Relaxed structures from a DFT study of interstitial O in a stack of amorphous Al2O3 between TaN(001) electrodes with 4.8 more O per nm²

They can include metastable forms and reference structures, such as a clean host or a free molecule. Learned potentials proposed many of the starting structures, and made any amorphous part.

A periodic cell (Al74N65O124Ta65), relaxed in r2SCAN:
328
Lattice="11.2093 0 0 0 11.2093 0 0.498 0.6534 28.3626" pbc="T T T"
N 3.842 5.36 0.042
N 5.562 7.941 0
N 0.669 0.193 0.094
Ta 2.879 0.535 0.109
N 9.192 1.99 0.14
N 2.346 2.792 0.148
N 6.693 3.668 0.1
N 10.873 4.504 0.147
N 8.335 6.165 0.056
Ta 7.718 8.375 0.089
N 9.915 8.759 0.092
N 3.103 9.587 0.076
Ta 5.244 10.17 0.106
N 7.479 10.596 0.091
N 1.398 7.067 0.221
Ta 0.905 9.208 0.204
Ta 9.685 11.02 0.206
N 4.563 3.126 2.041
N 5.949 5.834 2.001
Ta 4.912 0.918 2.143
N 0.277 2.369 2.109
Ta 0.373 0.252 2.243
N 2.665 0.648 2.227
N 7.066 1.526 2.216
N 1.756 5.031 2.171
Ta 8.142 6.237 2.242
Ta 1.282 7.27 2.239
N 3.525 7.471 2.235
Ta 5.818 7.956 2.161
Ta 10.151 8.809 2.201
Ta 3.029 9.591 2.24
Ta 7.24 10.453 2.216
Ta 9.29 1.896 2.326
Ta 2.399 2.893 2.308
Ta 6.574 3.803 2.281
N 8.75 4.081 2.286
Ta 10.951 4.397 2.332
Ta 3.865 5.24 2.287
N 10.405 6.624 2.276
N 8.007 8.399 2.383
N 5.123 9.959 2.434
N 9.42 10.889 2.371
N 0.954 9.423 2.48
Ta 2.682 0.745 4.309
Ta 11.207 2.302 4.337
Ta 4.272 3.233 4.267
Ta 6.214 5.753 4.255
N 6.448 3.513 4.43
Ta 1.884 4.825 4.418
N 1.434 6.941 4.397
N 5.602 7.877 4.386
N 3.175 9.849 4.434
N 7.541 10.498 4.375
N 0.614 0.122 4.527
N 4.806 1.055 4.469
Ta 6.968 1.339 4.486
N 9.002 2.068 4.485
N 10.792 4.513 4.454
N 4.012 5.466 4.461
N 8.349 6.378 4.468
Ta 7.698 8.412 4.532
N 9.976 8.866 4.466
Ta 9.657 11.102 4.493
N 2.127 2.736 4.624
Ta 8.549 4.222 4.59
Ta 10.497 6.72 4.624
Ta 3.453 7.646 4.563
Ta 5.339 10.092 4.642
Ta 1.058 9.16 4.651
N 4.488 3.187 6.475
N 7.046 1.552 6.587
Ta 9.29 1.756 6.642
N 0.119 2.485 6.606
Ta 6.643 3.787 6.578
Ta 10.824 4.638 6.601
N 1.732 5.022 6.624
Ta 3.895 5.181 6.649
N 6.013 5.858 6.576
Ta 1.199 7.148 6.606
Ta 10.122 8.76 6.635
Ta 2.998 9.581 6.606
Ta 7.203 10.525 6.571
N 9.386 10.791 6.621
Ta 0.35 0.277 6.73
N 2.618 0.613 6.688
N 8.804 3.927 6.726
Ta 8.164 6.086 6.662
N 3.448 7.407 6.731
Ta 5.639 8.027 6.651
N 7.86 8.355 6.731
Ta 4.835 1.148 6.845
Ta 2.276 2.837 6.824
N 10.251 6.672 6.88
N 0.922 9.364 6.87
N 5.048 10.172 6.87
N 7.346 10.561 8.745
Ta 6.812 1.455 8.758
N 9.098 1.905 8.753
Ta 4.322 3.179 8.789
N 6.459 3.628 8.806
N 10.828 4.522 8.768
Ta 1.778 4.766 8.816
N 4.033 5.348 8.784
N 1.339 7.031 8.791
N 9.938 8.83 8.83
N 3.026 9.637 8.811
Ta 9.677 11.047 8.754
Ta 11.326 2.388 8.945
Ta 8.583 4.073 8.886
N 8.159 6.249 8.883
Ta 3.543 7.538 8.93
N 5.663 7.791 8.934
N 0.503 11.373 8.944
Ta 2.484 0.711 8.97
N 4.684 0.944 9.03
Ta 7.684 8.452 9.026
Ta 5.223 9.968 8.993
N 2.212 2.749 9.074
Ta 10.449 6.737 9.087
Ta 0.894 9.126 9.141
Ta 6.147 5.62 9.387
O 3.41 7.295 10.747
O 6.609 1.345 10.781
O 11.226 2.349 10.84
O 8.766 3.93 10.758
O 2.769 0.694 10.924
O 4.225 2.977 10.883
O 1.79 4.873 10.913
O 10.553 6.444 10.939
O 7.958 8.763 10.854
O 0.868 9.219 10.941
O 9.682 11.15 10.873
Al 4.693 1.114 11.004
O 4.991 10.251 10.95
O 6.155 5.33 11.177
Al 2.884 3.723 11.791
Al 8.883 9.882 11.825
Al 10.639 1.082 11.866
Al 0.66 5.864 11.921
Al 7.702 1.586 12.132
Al 9.612 3.877 12.271
Al 3.297 6.807 12.407
Al 4.277 9.63 12.444
O 9.359 2.126 12.627
O 1.54 7.219 12.715
Al 0.941 9.115 12.724
Al 2.455 0.728 12.77
O 4.435 0.977 12.781
Al 6.708 4.688 12.772
O 10.169 9.193 12.808
O 2.609 9.968 12.815
O 7.902 11.103 12.775
O 2.102 2.616 12.929
O 6.627 2.837 12.879
O 11.187 4.517 12.935
O 3.475 5.08 12.868
O 4.543 7.904 12.94
O 0.575 0.311 12.993
O 8.455 4.856 13.181
O 7.041 7.028 13.204
Al 5.46 1.928 13.877
Al 6.059 8.299 13.9
Al 8.447 6.418 13.996
O 5.195 9.948 14.002
Al 0.762 3.556 14.289
O 5.748 4.878 14.256
O 10.035 7.076 14.44
Al 3.978 4.551 14.533
O 7.882 9.11 14.53
Al 9.953 8.969 14.573
O 0.608 9.264 14.645
Al 7.916 10.965 14.557
O 2.673 0.431 14.77
O 4.265 2.753 14.844
O 6.649 1.018 14.857
Al 0.416 11.464 14.879
O 9.724 11.027 14.956
O 0.766 2.001 15.075
O 2.264 4.123 15.174
Al 3.904 10.398 15.189
Al 2.618 2.163 15.488
O 10.638 4.213 15.543
Al 6.043 6.003 15.588
O 4.003 6.112 15.592
O 7.82 6.246 15.609
Al 10.78 5.969 15.654
O 5.827 7.87 15.66
O 1.257 6.518 15.777
O 3.156 8.866 15.778
Al 1.484 8.313 15.875
Al 7.681 8.757 16.314
O 9.594 8.995 16.46
O 7.648 10.635 16.549
Al 6.337 0.693 16.593
Al 2.542 5.337 16.64
Al 4.243 7.736 16.643
O 4.79 11.032 16.615
O 0.362 11.119 16.679
Al 9.738 3.431 16.941
Al 9.71 11.003 16.894
O 8.127 4.066 17.041
O 9.634 1.682 17.226
O 2.531 1.861 17.245
O 9.926 6.317 17.152
O 3.949 4.246 17.329
O 6.091 5.464 17.265
Al 8.089 5.902 17.463
O 0.843 8.385 17.519
O 6.308 2.038 17.576
O 7.581 7.689 17.682
Al 10.342 7.924 17.708
Al 6.553 3.699 17.826
O 1.524 4.314 17.752
Al 1.537 0.489 17.896
O 3.141 6.832 17.861
O 4.956 8.777 17.99
O 2.596 10.424 18.343
Al 4.293 10.427 18.274
Al 2.956 3.249 18.413
O 10.189 3.879 18.658
Al 4.662 5.344 18.657
O 9.574 10.9 18.745
Al 1.84 7.672 18.857
Al 6.34 8.067 18.871
Al 9.988 1.449 18.974
Al 0.479 4.721 19.044
O 0.546 1.292 19.224
O 8.066 5.477 19.254
O 0.573 6.441 19.293
O 9.863 8.227 19.303
O 5.826 4.128 19.383
O 5.588 6.68 19.554
O 7.243 9.311 19.648
O 3.305 4.651 19.678
O 5.091 11.157 19.664
O 3.073 1.997 19.859
Al 8.997 9.672 19.999
Al 9.011 4.24 20.164
O 9.195 2.304 20.336
O 1.556 8.421 20.428
Al 1.435 2.089 20.548
O 0.926 3.794 20.503
Al 6.59 5.464 20.509
Al 11.036 7.645 20.571
Al 6.441 10.503 20.745
Al 4.367 1.157 20.985
O 8.17 10.971 21.06
Al 3.671 4.35 21.347
O 10.048 5.309 21.255
O 7.589 4.221 21.354
O 9.987 9.024 21.464
Al 8.699 1.28 21.691
O 4.967 5.503 21.689
O 5.921 0.658 21.826
O 7.695 6.826 21.811
O 5.847 9.132 21.83
O 4.265 2.785 22.013
Al 0.589 4.911 21.959
O 0.579 6.805 22.019
O 3.531 11.062 21.996
O 1.378 1.436 22.158
Al 1.708 8.177 22.343
O 10.143 0.62 22.51
O 2.36 4.899 22.489
Al 9.117 6.127 22.599
O 3.503 8.133 22.584
O 1.059 9.871 22.62
Al 10.513 10.089 22.711
Al 6.854 7.995 22.792
Al 4.436 9.709 22.793
O 7.715 2.062 22.937
O 11.12 3.546 22.939
Al 4.358 6.595 22.918
Al 7.449 3.794 23.024
Al 2.094 11.222 23.005
Al 11.178 1.848 23.297
Al 6.5 0.784 23.501
O 8.769 4.741 23.696
Al 4.545 3.007 23.77
O 5.815 7.009 23.811
O 5.976 4.107 23.934
O 9.837 7.159 23.888
O 7.749 8.87 23.993
O 5.575 10.336 24.063
O 1.502 7.898 24.263
O 5.133 1.51 24.407
O 2.867 3.076 24.423
Al 2.306 4.826 24.42
O 3.864 5.688 24.354
O 3.144 10.293 24.386
O 1.055 0.796 24.527
Al 10.236 4.095 24.535
O 0.507 5.23 24.523
O 10.284 9.841 24.454
O 9.986 2.309 24.641
O 7.756 11.444 24.686
Al 11.37 6.919 24.948
Al 5.541 5.524 25.049
Al 9.153 8.477 25.003
Al 6.948 9.95 25.269
Al 4.478 11.303 25.311
Al 2.417 8.915 25.363
Al 8.866 1.307 25.519
Al 2.077 1.988 25.542
Al 11.285 10.769 25.56
O 9.611 4.612 26.241
O 2.488 4.896 26.249
O 10.268 7.745 26.195
O 5.07 4.174 26.338
O 6.509 6.336 26.322
O 3.29 1.035 26.366
O 0.844 2.785 26.448
O 3.706 8.243 26.356
O 8.099 9.152 26.402
O 1.303 9.852 26.402
O 7.77 2.238 26.49
O 5.701 10.674 26.454
O 10.087 11.619 26.497
O 1.051 6.768 26.604
Ta 2.205 5.614 27.858
Ta 9.334 4.721 28.014
Ta 10.985 7.39 27.979
Ta 4.9 3.92 28.12
Ta 6.686 6.454 28.151
Ta 4.032 8.144 28.194
N 5.407 1.799 28.262
Ta 7.453 2.115 28.307
Ta 0.58 2.894 28.299

A periodic cell (Al74N65O124Ta65), relaxed in r2SCAN:
328
Lattice="11.2093 0 0 0 11.2093 0 0.498 0.6534 28.3626" pbc="T T T"
Ta 5.207 10.157 0.033
N 0.596 0.155 0.129
Ta 2.817 0.536 0.064
N 9.178 1.935 0.13
N 2.304 2.756 0.118
N 6.624 3.648 0.108
N 10.811 4.497 0.103
N 3.902 5.341 0.106
N 5.606 7.917 0.064
Ta 7.826 8.321 0.067
Ta 0.91 9.13 0.139
N 3.074 9.587 0.135
N 7.372 10.541 0.199
Ta 9.647 11.013 0.193
N 5.949 5.809 2.029
N 0.238 2.369 2.063
N 4.521 3.118 2.054
Ta 1.254 7.236 2.124
Ta 10.025 8.73 2.126
N 2.648 0.597 2.216
Ta 4.893 0.929 2.195
N 7.057 1.577 2.224
N 1.706 5.003 2.152
Ta 8.145 6.249 2.227
N 3.511 7.419 2.213
Ta 5.78 7.902 2.22
N 5.062 9.924 2.248
Ta 0.347 0.272 2.259
Ta 9.271 1.919 2.34
Ta 2.361 2.853 2.309
Ta 6.531 3.794 2.301
N 8.69 4.082 2.291
Ta 10.869 4.366 2.303
Ta 3.844 5.224 2.311
N 10.373 6.567 2.301
N 7.909 8.483 2.331
Ta 2.902 9.486 2.288
N 0.802 9.383 2.437
Ta 7.197 10.563 2.358
N 9.425 10.889 2.36
Ta 2.65 0.729 4.304
Ta 11.187 2.286 4.337
Ta 4.241 3.225 4.274
Ta 6.178 5.76 4.288
N 1.349 6.941 4.32
N 6.426 3.522 4.447
N 10.781 4.481 4.433
Ta 1.866 4.831 4.376
N 9.957 8.827 4.434
N 3.161 9.819 4.418
Ta 5.341 10.133 4.399
N 0.619 0.106 4.524
N 4.767 1.074 4.497
Ta 6.914 1.339 4.462
N 8.968 2.044 4.494
N 3.988 5.453 4.487
N 8.309 6.386 4.455
Ta 3.372 7.609 4.481
N 5.538 7.903 4.485
Ta 7.646 8.416 4.465
N 7.597 10.513 4.496
Ta 9.673 11.109 4.482
N 2.097 2.735 4.605
Ta 8.539 4.215 4.588
Ta 10.458 6.68 4.631
Ta 1 9.147 4.623
N 4.47 3.193 6.481
N 7.018 1.498 6.587
Ta 9.268 1.736 6.642
N 11.306 2.471 6.594
Ta 6.621 3.784 6.592
Ta 10.789 4.624 6.6
N 1.718 5.009 6.592
N 6 5.857 6.592
Ta 1.184 7.139 6.584
Ta 10.078 8.774 6.626
Ta 2.982 9.569 6.581
N 5.017 10.214 6.62
Ta 7.16 10.443 6.606
N 9.365 10.792 6.616
Ta 0.343 0.258 6.732
N 2.596 0.612 6.673
N 8.773 3.903 6.725
Ta 3.889 5.186 6.661
Ta 8.157 6.073 6.651
N 3.421 7.409 6.683
N 7.847 8.328 6.723
Ta 4.8 1.154 6.83
Ta 2.255 2.841 6.808
Ta 5.607 8.06 6.779
N 10.236 6.679 6.875
N 0.896 9.348 6.855
N 7.354 10.536 8.74
Ta 6.793 1.443 8.76
N 9.078 1.892 8.764
Ta 4.326 3.163 8.795
N 6.467 3.64 8.806
N 10.813 4.513 8.765
Ta 1.765 4.76 8.807
N 4.024 5.344 8.793
N 1.322 7.029 8.765
N 9.933 8.817 8.821
N 2.993 9.632 8.779
Ta 9.667 11.034 8.759
Ta 11.293 2.371 8.942
Ta 8.603 4.031 8.898
N 8.139 6.213 8.866
Ta 3.545 7.527 8.931
Ta 5.18 9.922 8.878
N 0.5 11.36 8.943
Ta 2.485 0.687 8.971
N 4.672 0.913 8.997
N 2.192 2.727 9.043
Ta 7.666 8.421 9.043
Ta 10.44 6.72 9.087
N 5.665 7.751 9.053
Ta 0.885 9.119 9.142
Ta 6.114 5.656 9.401
O 3.354 7.297 10.745
O 6.612 1.332 10.77
O 11.218 2.323 10.827
O 8.778 3.944 10.763
O 2.757 0.661 10.9
O 4.222 2.939 10.854
O 1.778 4.842 10.904
O 10.559 6.426 10.931
O 7.962 8.745 10.865
O 0.855 9.199 10.937
O 4.977 10.25 10.914
O 9.679 11.135 10.871
Al 4.703 1.024 10.99
O 6.139 5.33 11.181
Al 2.889 3.694 11.787
Al 8.874 9.875 11.832
Al 10.63 1.068 11.873
Al 0.662 5.841 11.928
Al 7.681 1.583 12.145
Al 9.596 3.873 12.295
Al 3.281 6.801 12.405
Al 4.281 9.613 12.41
O 9.346 2.12 12.619
O 1.525 7.202 12.723
Al 0.932 9.119 12.731
Al 2.455 0.714 12.764
O 4.437 0.954 12.767
Al 6.691 4.726 12.796
O 10.16 9.183 12.812
O 2.609 9.953 12.799
O 7.894 11.098 12.773
O 2.136 2.565 12.898
O 6.611 2.851 12.867
O 11.178 4.5 12.948
O 3.468 5.067 12.857
O 4.544 7.885 12.916
O 0.566 11.489 12.983
O 8.447 4.852 13.2
O 7.015 6.979 13.217
Al 5.441 1.933 13.862
Al 6.042 8.28 13.899
Al 8.437 6.415 14.023
O 5.181 9.928 13.989
O 5.728 4.868 14.28
Al 0.694 3.594 14.367
Al 3.955 4.551 14.537
O 10.021 7.079 14.459
O 7.862 9.092 14.522
Al 9.94 8.974 14.582
Al 7.893 10.954 14.558
O 0.597 9.266 14.652
O 2.647 0.418 14.758
O 6.63 1.018 14.836
O 4.241 2.75 14.829
O 9.708 11.018 14.95
Al 0.414 11.451 14.875
O 0.737 2.001 15.046
O 2.237 4.123 15.175
Al 3.889 10.386 15.177
Al 2.595 2.159 15.462
O 10.611 4.235 15.575
Al 6.023 5.999 15.607
O 3.979 6.109 15.6
O 7.803 6.249 15.628
Al 10.758 5.995 15.695
O 5.807 7.865 15.662
O 1.238 6.522 15.792
O 3.138 8.861 15.777
Al 1.466 8.318 15.897
Al 7.653 8.757 16.317
O 9.568 9.004 16.466
O 7.622 10.638 16.529
Al 6.311 0.698 16.576
O 4.772 11.03 16.599
Al 2.531 5.344 16.661
Al 4.224 7.741 16.66
O 0.348 11.126 16.675
Al 9.698 11.009 16.894
Al 9.717 3.441 16.98
O 8.112 4.077 17.06
O 9.617 1.689 17.236
O 2.507 1.872 17.22
O 9.902 6.337 17.182
O 3.932 4.253 17.346
O 6.075 5.466 17.28
O 6.282 2.053 17.542
Al 8.065 5.912 17.49
O 0.805 8.388 17.534
O 7.561 7.701 17.695
Al 10.299 7.949 17.736
Al 6.534 3.703 17.832
O 1.508 4.322 17.766
Al 1.53 0.5 17.895
O 3.107 6.847 17.867
O 4.946 8.786 17.993
O 2.587 10.426 18.32
Al 4.287 10.44 18.277
Al 2.942 3.24 18.422
O 10.179 3.903 18.677
Al 4.647 5.332 18.69
O 9.558 10.894 18.743
Al 1.807 7.68 18.871
Al 6.323 8.083 18.893
Al 9.971 1.437 18.984
Al 0.477 4.726 19.071
O 0.527 1.303 19.21
O 8.055 5.488 19.273
O 0.563 6.443 19.342
O 9.834 8.229 19.339
O 5.827 4.126 19.394
O 5.569 6.685 19.553
O 5.112 11.181 19.641
O 3.296 4.632 19.707
O 7.229 9.322 19.67
O 3.045 1.972 19.829
Al 8.98 9.687 20.03
Al 8.998 4.247 20.179
O 9.19 2.313 20.338
O 1.511 8.447 20.428
Al 1.419 2.082 20.549
O 0.925 3.8 20.527
Al 6.57 5.478 20.523
Al 11.007 7.663 20.611
Al 6.422 10.533 20.766
Al 4.338 1.133 20.991
O 8.154 10.997 21.056
O 10.047 5.314 21.276
Al 3.655 4.347 21.395
O 7.584 4.259 21.386
O 10.005 9.067 21.493
Al 8.702 1.291 21.698
O 4.958 5.505 21.681
O 5.91 0.712 21.842
O 7.679 6.86 21.771
O 5.856 9.152 21.852
O 3.515 10.941 21.857
O 4.197 2.762 22.015
Al 0.597 4.917 21.977
O 1.315 1.426 22.138
O 0.549 6.856 22.089
Al 1.738 8.23 22.294
O 10.11 0.608 22.547
O 2.355 4.975 22.533
O 3.502 8.103 22.487
Al 9.029 6.076 22.574
O 1.121 9.894 22.703
Al 10.577 10.107 22.75
Al 6.858 8.014 22.79
Al 4.411 9.692 22.805
O 7.752 2.09 22.942
Al 4.344 6.607 22.898
O 11.12 3.562 22.972
Al 7.342 3.794 23.048
Al 2.22 11.317 23.04
Al 11.158 1.836 23.313
Al 6.562 0.825 23.522
O 8.698 4.734 23.712
Al 4.406 2.786 23.825
O 5.832 6.998 23.771
O 5.841 4.127 23.901
O 9.731 7.141 23.883
O 3.281 1.208 24.003
O 5.613 10.447 24.011
O 7.73 8.823 24.062
O 1.546 7.782 24.348
O 3.815 5.925 24.438
O 3.266 10.038 24.359
Al 10.188 4.094 24.516
Al 2.293 5.047 24.518
O 10.321 9.746 24.494
O 0.911 0.769 24.55
O 0.441 5.25 24.608
O 5.517 1.671 24.656
O 9.963 2.333 24.658
O 2.934 3.431 24.711
Al 11.279 6.94 24.733
O 7.845 11.393 24.67
Al 5.481 5.54 24.993
Al 9.172 8.44 25.052
Al 4.441 11.444 25.142
Al 6.943 9.963 25.245
Al 2.207 1.928 25.314
Al 2.482 8.851 25.363
Al 8.873 1.303 25.507
Al 11.293 10.749 25.576
O 9.536 4.549 26.229
O 6.461 6.326 26.315
O 10.534 7.57 26.256
O 0.965 2.73 26.392
O 4.985 4.233 26.357
O 2.208 5.509 26.369
O 3.752 8.204 26.407
O 8.16 9.127 26.431
O 1.356 9.829 26.388
O 5.661 10.646 26.436
O 3.279 1.027 26.46
O 7.761 2.171 26.529
O 10.07 11.614 26.504
Ta 9.32 4.612 27.995
Ta 4.877 3.896 28.099
Ta 2.248 5.575 28.136
Ta 6.638 6.453 28.123
Ta 0.599 2.939 28.162
Ta 3.977 8.12 28.224
N 5.373 1.776 28.298
Ta 7.414 2.117 28.322
N 8.717 6.729 28.345
Ta 10.716 7.469 28.274
N 10.428 9.572 28.32
N 1.761 7.624 28.357

A periodic cell (Al74N65O124Ta65), relaxed in r2SCAN:
328
Lattice="11.2093 0 0 0 11.2093 0 0.498 0.6534 28.3626" pbc="T T T"
N 5.508 7.926 0.003
Ta 2.894 0.575 0.095
N 9.206 2.054 0.137
N 2.363 2.77 0.122
N 6.766 3.675 0.07
N 3.896 5.355 0.098
N 8.286 6.192 0.096
Ta 7.667 8.363 0.099
N 3.156 9.628 0.111
Ta 5.286 10.151 0.105
N 0.692 0.127 0.166
N 9.948 8.835 0.171
Ta 1.004 9.134 0.178
N 7.5 10.581 0.167
Ta 9.696 11.078 0.231
N 10.919 4.367 0.261
N 4.598 3.117 2.036
N 5.968 5.824 2.019
Ta 1.292 7.222 2.088
Ta 5.817 7.931 2.137
N 2.704 0.636 2.222
Ta 4.952 0.906 2.153
N 7.101 1.55 2.219
N 0.312 2.335 2.152
N 1.767 5.021 2.167
N 10.379 6.618 2.159
Ta 10.186 8.803 2.248
Ta 0.406 0.24 2.286
Ta 9.3 1.904 2.33
Ta 2.429 2.884 2.316
Ta 6.615 3.8 2.258
Ta 3.897 5.233 2.3
Ta 8.14 6.191 2.292
N 3.543 7.453 2.251
Ta 3.038 9.549 2.268
Ta 7.242 10.504 2.28
N 8.768 4.083 2.364
Ta 10.955 4.334 2.355
N 8.003 8.402 2.366
N 5.134 9.934 2.41
N 9.45 10.891 2.367
N 0.986 9.378 2.461
Ta 2.704 0.74 4.304
Ta 4.307 3.236 4.264
Ta 6.234 5.767 4.279
N 1.437 6.974 4.301
Ta 11.232 2.276 4.387
N 6.481 3.522 4.42
Ta 1.908 4.84 4.42
N 5.612 7.887 4.404
N 3.194 9.827 4.44
N 7.605 10.493 4.42
N 4.819 1.054 4.478
Ta 6.972 1.331 4.455
N 9.016 2.048 4.506
N 10.817 4.5 4.481
N 4.043 5.459 4.472
N 8.397 6.376 4.476
Ta 3.455 7.618 4.528
Ta 7.703 8.399 4.521
N 9.997 8.85 4.474
Ta 9.706 11.105 4.469
N 0.662 11.309 4.54
N 2.154 2.737 4.621
Ta 8.582 4.212 4.611
Ta 10.543 6.709 4.624
Ta 5.372 10.094 4.61
Ta 1.065 9.143 4.661
N 4.515 3.183 6.472
N 7.061 1.53 6.581
N 0.143 2.475 6.639
Ta 6.667 3.778 6.587
Ta 10.833 4.632 6.604
N 1.749 5.016 6.628
Ta 3.917 5.172 6.644
N 6.041 5.852 6.588
Ta 1.236 7.147 6.595
Ta 10.135 8.78 6.645
Ta 3.009 9.569 6.601
Ta 7.217 10.503 6.572
N 9.402 10.797 6.599
Ta 0.372 0.265 6.731
N 2.636 0.611 6.689
Ta 9.304 1.747 6.662
N 8.822 3.924 6.749
Ta 8.192 6.085 6.656
N 3.478 7.402 6.716
Ta 5.659 8.029 6.682
N 7.886 8.347 6.729
Ta 4.853 1.148 6.849
Ta 2.303 2.839 6.828
N 5.054 10.181 6.818
N 10.282 6.676 6.865
N 0.94 9.357 6.878
N 7.362 10.551 8.737
Ta 9.693 11.043 8.749
Ta 6.826 1.457 8.766
N 9.116 1.908 8.774
Ta 4.345 3.175 8.795
N 6.486 3.63 8.813
N 10.853 4.521 8.774
Ta 1.804 4.764 8.821
N 4.051 5.346 8.784
N 1.361 7.031 8.78
N 9.959 8.822 8.833
N 3.043 9.63 8.798
Ta 8.609 4.055 8.904
N 8.179 6.239 8.873
Ta 3.571 7.53 8.93
N 0.522 11.375 8.942
Ta 2.507 0.705 8.967
N 4.701 0.935 9.025
Ta 11.344 2.39 8.96
N 5.689 7.78 8.97
Ta 7.702 8.438 9.03
Ta 5.234 9.957 8.966
N 2.231 2.742 9.076
Ta 10.476 6.735 9.086
Ta 0.911 9.122 9.146
Ta 6.159 5.627 9.388
O 3.412 7.287 10.743
O 6.624 1.342 10.783
O 11.248 2.339 10.848
O 8.795 3.952 10.772
O 2.787 0.677 10.917
O 4.244 2.967 10.878
O 1.805 4.862 10.918
O 10.58 6.446 10.934
O 7.971 8.756 10.857
O 0.884 9.214 10.943
O 5.006 10.251 10.937
O 9.693 11.147 10.873
Al 4.71 1.091 11.002
O 6.166 5.334 11.176
Al 2.905 3.711 11.797
Al 8.89 9.884 11.823
Al 10.643 1.077 11.869
Al 0.678 5.857 11.927
Al 7.703 1.59 12.144
Al 9.614 3.88 12.296
Al 3.306 6.809 12.407
Al 4.291 9.636 12.435
O 9.364 2.127 12.629
O 1.551 7.215 12.719
Al 0.948 9.121 12.73
Al 2.466 0.725 12.765
O 4.453 0.964 12.779
Al 6.708 4.719 12.789
O 10.173 9.188 12.806
O 2.621 9.964 12.814
O 7.903 11.102 12.772
O 2.139 2.591 12.922
O 6.632 2.853 12.878
O 11.193 4.516 12.945
O 3.491 5.079 12.867
O 4.555 7.907 12.925
O 0.578 11.503 12.986
O 8.46 4.856 13.207
O 7.025 6.992 13.212
Al 5.462 1.938 13.872
Al 6.061 8.294 13.895
Al 8.447 6.424 14.012
O 5.2 9.944 14.001
Al 0.725 3.585 14.335
O 5.749 4.876 14.279
O 10.034 7.081 14.447
Al 3.976 4.558 14.539
O 7.87 9.095 14.514
Al 9.951 8.975 14.572
O 0.606 9.268 14.648
Al 7.899 10.954 14.553
O 2.669 0.431 14.76
O 6.646 1.022 14.849
O 4.262 2.76 14.835
O 9.711 11.017 14.943
Al 0.405 11.463 14.866
O 0.749 2.005 15.053
O 2.253 4.133 15.169
Al 3.901 10.399 15.182
Al 2.611 2.167 15.453
O 10.623 4.229 15.557
Al 6.036 6.015 15.597
O 3.993 6.126 15.59
O 7.815 6.283 15.625
Al 10.77 5.987 15.676
O 5.821 7.881 15.662
O 1.247 6.53 15.787
O 3.147 8.873 15.779
Al 1.475 8.327 15.893
Al 7.662 8.736 16.304
O 9.58 8.995 16.455
O 7.635 10.627 16.531
Al 6.329 0.695 16.585
Al 2.532 5.351 16.641
Al 4.231 7.745 16.648
O 4.784 11.034 16.61
O 0.343 11.122 16.661
Al 9.689 11.003 16.886
Al 9.715 3.438 16.951
O 8.11 4.085 17.037
O 9.603 1.686 17.211
O 2.523 1.878 17.211
O 9.914 6.33 17.169
O 3.94 4.262 17.319
O 6.08 5.481 17.272
Al 8.075 5.915 17.482
O 0.829 8.388 17.538
O 6.304 2.046 17.56
O 7.567 7.701 17.699
Al 10.322 7.942 17.719
Al 6.536 3.706 17.82
O 1.512 4.33 17.75
Al 1.526 0.508 17.861
O 3.124 6.84 17.865
O 4.938 8.781 17.995
O 2.576 10.442 18.323
Al 4.276 10.437 18.272
Al 2.953 3.256 18.394
O 10.175 3.889 18.658
Al 4.644 5.353 18.66
O 9.549 10.903 18.74
Al 1.82 7.663 18.878
Al 6.318 8.073 18.883
Al 9.96 1.451 18.961
Al 0.466 4.727 19.049
O 0.524 1.329 19.153
O 8.048 5.479 19.264
O 0.548 6.445 19.32
O 9.838 8.24 19.311
O 5.804 4.129 19.372
O 5.569 6.683 19.565
O 3.291 4.662 19.675
O 7.214 9.307 19.675
O 5.064 11.158 19.665
O 3.074 2.009 19.82
Al 8.965 9.686 20.012
Al 8.987 4.233 20.171
O 9.162 2.308 20.316
Al 1.421 2.097 20.479
O 0.938 3.812 20.502
Al 6.563 5.452 20.508
O 1.543 8.397 20.462
Al 10.999 7.66 20.586
Al 6.4 10.509 20.761
Al 4.323 1.155 20.997
O 8.13 10.981 21.062
O 7.548 4.208 21.345
O 10.03 5.286 21.268
Al 3.622 4.36 21.355
O 9.971 9.035 21.471
Al 8.692 1.284 21.686
O 4.937 5.495 21.699
O 5.885 0.681 21.826
O 7.698 6.823 21.829
O 5.789 9.123 21.838
O 1.362 1.352 22.009
Al 0.566 4.904 21.982
O 3.514 11.036 21.99
O 4.173 2.792 22.051
O 0.47 6.832 22.08
O 10.163 0.617 22.418
Al 1.668 8.143 22.369
O 2.344 4.989 22.51
Al 9.108 6.113 22.622
O 3.441 8.105 22.652
O 1.056 9.809 22.712
Al 10.518 10.117 22.698
Al 6.804 7.977 22.779
Al 4.391 9.699 22.829
O 7.7 2.057 22.937
O 11.143 3.485 22.9
Al 4.302 6.563 22.941
Al 7.414 3.782 23.015
Al 2.08 11.223 23.004
Al 11.256 1.779 23.246
Al 6.477 0.793 23.5
O 8.775 4.69 23.646
Al 4.5 3.043 23.809
O 5.78 6.989 23.803
O 5.957 4.116 23.949
O 9.724 7.107 24.043
O 7.674 8.841 23.996
O 5.563 10.357 24.06
O 1.232 0.907 24.369
O 5.099 1.526 24.407
O 3.842 5.71 24.42
O 10.141 9.897 24.387
O 3.176 10.253 24.371
Al 10.217 3.96 24.457
Al 2.252 4.93 24.494
O 0.434 5.194 24.491
O 1.453 7.758 24.476
O 10.042 2.171 24.573
O 2.88 3.221 24.575
O 7.745 11.41 24.657
Al 9.095 8.502 24.971
Al 5.532 5.548 25.057
Al 11.203 6.839 25.061
Al 6.911 9.941 25.254
Al 4.467 11.305 25.311
Al 2.451 8.916 25.351
Al 8.947 1.185 25.474
Al 2.064 1.958 25.504
Al 10.98 10.108 25.923
O 9.388 4.158 26.093
O 10.583 8.357 26.205
O 5.031 4.202 26.35
O 2.211 5.369 26.336
O 6.522 6.343 26.329
O 3.767 8.287 26.339
O 3.303 1.051 26.385
O 8.081 9.118 26.4
O 1.436 9.917 26.43
O 7.813 2.068 26.488
O 0.879 2.78 26.472
O 5.705 10.679 26.46
O 10.086 11.489 26.543
O 10.582 6.163 26.669
Ta 9.451 4.756 27.771
Ta 4.949 3.873 28.122
Ta 2.29 5.532 28.108
Ta 10.861 7.436 28.132
Ta 6.709 6.5 28.154
N 1.77 7.584 28.249
Ta 3.92 8.153 28.193
N 5.463 1.779 28.271
Ta 7.519 2.153 28.281
Ta 0.599 2.86 28.303
